Relaxed structures: InAs0.875Sb0.125/AlAs0.5625Sb0.4375 on InAs(001)

Each layer is strained to the substrate's lattice, and an alloy is one quasirandom cell.

A superlattice of the two layers (Al24As36In24Sb12), relaxed in r2SCAN:
96
Lattice="8.6069 0 0 0 8.6069 0 0 0 35.6171" pbc="T T T"
In 0.002 0.011 0.728
In 4.18 4.224 0.745
In 0.112 4.297 0.683
In 4.311 0.075 0.787
As 2.143 0.011 2.304
As 6.473 0.017 2.312
Sb 6.465 4.298 2.307
As 2.131 4.292 2.364
In 2.144 2.133 3.882
In 2.154 6.474 3.869
In 6.454 6.545 3.936
In 6.465 2.073 3.951
As 0.019 2.134 5.438
As 4.289 2.135 5.447
As 0.016 6.473 5.444
As 4.288 6.474 5.448
In 0.012 0.014 6.98
In 4.293 0.001 7.005
In 0.003 4.289 6.955
In 4.305 4.304 6.978
As 2.137 0.021 8.515
As 6.471 0.02 8.514
As 2.139 4.283 8.514
As 6.473 4.282 8.512
In 2.071 6.467 9.999
In 6.545 6.456 10.014
In 2.149 2.138 10.085
In 6.459 2.149 10.099
As 0.011 2.129 11.638
As 4.293 2.116 11.639
As 0.015 6.483 11.636
Sb 4.298 6.475 11.641
In 0.068 4.304 13.13
In 0.006 0.006 13.237
In 4.222 4.206 13.216
In 4.304 0.08 13.326
As 2.133 0.014 14.829
As 6.478 0.017 14.834
As 2.123 4.291 14.775
Sb 6.471 4.294 14.826
In 2.147 6.43 16.333
In 2.139 2.179 16.351
In 6.464 2.069 16.474
In 6.455 6.546 16.456
As 0.038 2.156 17.955
As 4.264 2.155 17.958
As 0.036 6.452 17.955
As 4.263 6.452 17.952
Al 0.114 0.014 19.216
Al 4.182 8.604 19.234
Al 0.005 4.289 19.264
Al 4.296 4.306 19.28
As 2.136 0.013 20.637
Sb 6.463 0.006 20.636
As 2.138 4.294 20.591
As 6.469 4.289 20.626
Al 2.071 6.441 21.906
Al 2.14 2.17 21.96
Al 6.559 6.346 22.041
Al 6.459 2.25 22.087
As 0.05 2.173 23.355
As 4.245 2.176 23.357
As 0.064 6.434 23.375
Sb 4.262 6.439 23.423
Al 0.103 0.014 24.688
Al 0.118 4.291 24.711
Al 4.186 0.137 24.801
Al 4.17 4.173 24.83
As 2.107 0.042 26.191
Sb 6.485 0.046 26.188
As 2.104 4.262 26.199
Sb 6.485 4.261 26.192
Al 2.137 6.44 27.482
Al 2.041 2.169 27.598
Al 6.454 6.457 27.676
Al 6.592 2.154 27.797
As 0.074 2.175 29.141
Sb 4.259 2.168 29.127
Sb 0.055 6.44 29.137
Sb 4.237 6.433 29.133
Al 0.121 0.121 30.536
Al 4.167 0.005 30.647
Al 0.04 4.191 30.624
Al 4.274 4.291 30.73
As 2.104 0.037 32.027
Sb 6.486 0.025 31.996
As 2.117 4.268 32.049
As 6.497 4.257 31.997
Al 2.032 6.465 33.303
Al 2.143 2.143 33.416
Al 6.594 6.339 33.376
Al 6.46 2.245 33.487
Sb 4.287 6.454 34.718
As 0.026 2.153 34.76
As 4.275 2.15 34.751
As 0.037 6.454 34.764
